Relaxed structures: Ca0.5Pb0.5ZrO3/Ba0.5Pb0.5ZrO3 on PbHfO3(001)

Each layer is strained to the substrate's lattice, and an alloy is one ordered cell. In a superlattice, the layers' middles were held while the interfaces relaxed.

Bulk Ca0.5Pb0.5ZrO3, strained in its (001) plane, started from a⁻a⁻c⁻ tilts (Ca0.5Pb0.5ZrO3), relaxed in r2SCAN:
{"group": "P2/c", "cell": {"a": 5.814, "b": 5.814, "c": 8.089, "beta": 90.0}, "sites": [["Ca", "2f", 0.5, 0.4814, 0.25], ["O", "2e", 0, 0.4149, 0.75], ["O", "2f", 0.5, 0.1083, 0.75], ["O", "4g", 0.2567, 0.2562, 0.0561], ["O", "4g", 0.2569, 0.2564, 0.4439], ["Pb", "2e", 0, 0.0253, 0.25], ["Zr", "2c", 0, 0.5, 0], ["Zr", "2d", 0.5, 0, 0]]}

Bulk Ba0.5Pb0.5ZrO3, strained in its (001) plane, started from a⁻a⁻c⁻ tilts (Ba0.5Pb0.5ZrO3), relaxed in r2SCAN:
{"group": "P2/c", "cell": {"a": 5.814, "b": 5.814, "c": 8.474, "beta": 90.25}, "sites": [["Ba", "2f", 0.5, 0.4977, 0.75], ["O", "2e", 0, 0.4628, 0.25], ["O", "2f", 0.5, 0.0174, 0.25], ["O", "4g", 0.2084, 0.2088, 0.5101], ["O", "4g", 0.2905, 0.2911, 0.9926], ["Pb", "2e", 0, 0.0239, 0.25], ["Zr", "2c", 0, 0.5, 0], ["Zr", "2d", 0.5, 0, 0]]}

A superlattice of the two layers (5 Ba, 7 Ca, 72 O, 12 Pb and 24 Zr atoms), relaxed in r2SCAN:
120
Lattice="5.814 0 0 0 5.814 0 0 0 49.577" pbc="T T T"
Zr 2.955 2.927 0.012
O 4.179 1.259 0.212
O 4.606 4.14 0.362
O 0.227 0.158 2.12
O 2.56 2.859 2.117
Ba 2.943 5.747 2.122
Pb 0.038 2.746 2.181
O 4.534 4.168 3.989
O 4.176 1.269 4.157
Zr 2.881 2.903 4.233
Zr 0.003 5.797 4.224
O 1.641 4.546 4.311
O 1.274 1.617 4.49
Ba 2.858 0.058 6.352
O 3.176 3.023 6.35
Pb 5.677 3.049 6.364
O 5.648 5.567 6.353
O 1.267 1.64 8.229
Zr 0 0 8.467
O 4.164 1.257 8.468
Zr 2.907 2.907 8.467
O 1.65 4.557 8.467
O 4.547 4.174 8.706
O 0.137 0.254 10.584
Pb 0.136 2.77 10.584
O 2.652 2.771 10.584
Ba 2.962 5.759 10.584
O 4.547 4.174 12.463
Zr 0 0 12.701
O 4.164 1.257 12.701
Zr 2.907 2.907 12.701
O 1.65 4.557 12.701
O 1.267 1.64 12.94
Ba 2.852 0.055 14.818
O 3.162 3.043 14.818
Pb 5.678 3.044 14.818
O 5.677 5.56 14.818
O 1.275 1.622 16.699
Zr 2.888 2.906 16.945
O 1.65 4.55 16.888
O 4.172 1.261 17.003
Zr 0.004 5.798 16.956
O 4.545 4.162 17.183
Pb 0.067 2.746 19.017
O 0.213 0.17 19.072
O 2.576 2.855 19.075
Ba 2.947 5.749 19.069
O 4.617 4.129 20.849
O 4.151 1.234 21.021
Zr 2.958 2.928 21.193
Zr 5.805 5.811 21.223
O 1.288 1.641 21.48
O 1.742 4.632 21.515
Ca 2.905 0.256 23.216
O 3.335 2.717 23.235
Pb 0.072 2.996 23.186
O 5.282 5.76 23.242
O 1.747 4.648 24.85
O 1.261 1.666 24.898
Zr 2.908 2.921 25.272
Zr 0.033 5.81 25.279
O 4.569 4.177 25.646
O 4.114 1.21 25.659
O 0.595 0.019 27.304
Pb 5.732 2.791 27.296
O 2.456 3.163 27.3
Ca 2.981 5.592 27.283
O 4.111 1.207 28.901
O 4.552 4.177 28.958
Zr 0.004 0.003 29.336
Zr 2.912 2.911 29.334
O 1.273 1.638 29.71
O 1.706 4.606 29.765
Ca 2.851 0.231 31.365
O 3.366 2.661 31.364
Pb 0.09 3.027 31.362
O 5.232 5.797 31.364
O 1.266 1.64 33.023
O 1.708 4.611 32.973
Zr 0 0 33.398
Zr 2.907 2.907 33.398
O 4.106 1.203 33.822
O 4.548 4.174 33.772
O 0.588 0.019 35.42
Pb 5.729 2.786 35.42
O 2.444 3.157 35.42
Ca 2.963 5.583 35.42
O 4.106 1.203 37.018
O 4.548 4.174 37.068
Zr 0 0 37.442
Zr 2.907 2.907 37.442
O 1.266 1.64 37.817
O 1.708 4.611 37.867
Ca 2.851 0.231 39.465
O 3.37 2.657 39.465
Pb 0.085 3.028 39.465
O 5.226 5.795 39.465
O 1.273 1.636 41.108
O 1.706 4.607 41.056
Zr 2.907 2.91 41.488
Zr 0.004 5.813 41.485
O 4.114 1.21 41.92
O 4.546 4.181 41.864
O 0.601 0.027 43.507
Pb 5.721 2.776 43.515
O 2.447 3.162 43.51
Ca 2.977 5.588 43.522
O 4.119 1.213 45.131
O 4.56 4.179 45.152
Zr 2.903 2.919 45.531
Zr 0.024 5.803 45.525
O 1.268 1.652 45.914
O 1.737 4.638 45.956
O 5.262 5.771 47.549
Ca 2.886 0.257 47.572
O 3.347 2.708 47.555
Pb 0.071 2.978 47.607
O 1.31 1.619 49.28
O 1.736 4.624 49.259
Zr 5.806 5.806 49.56
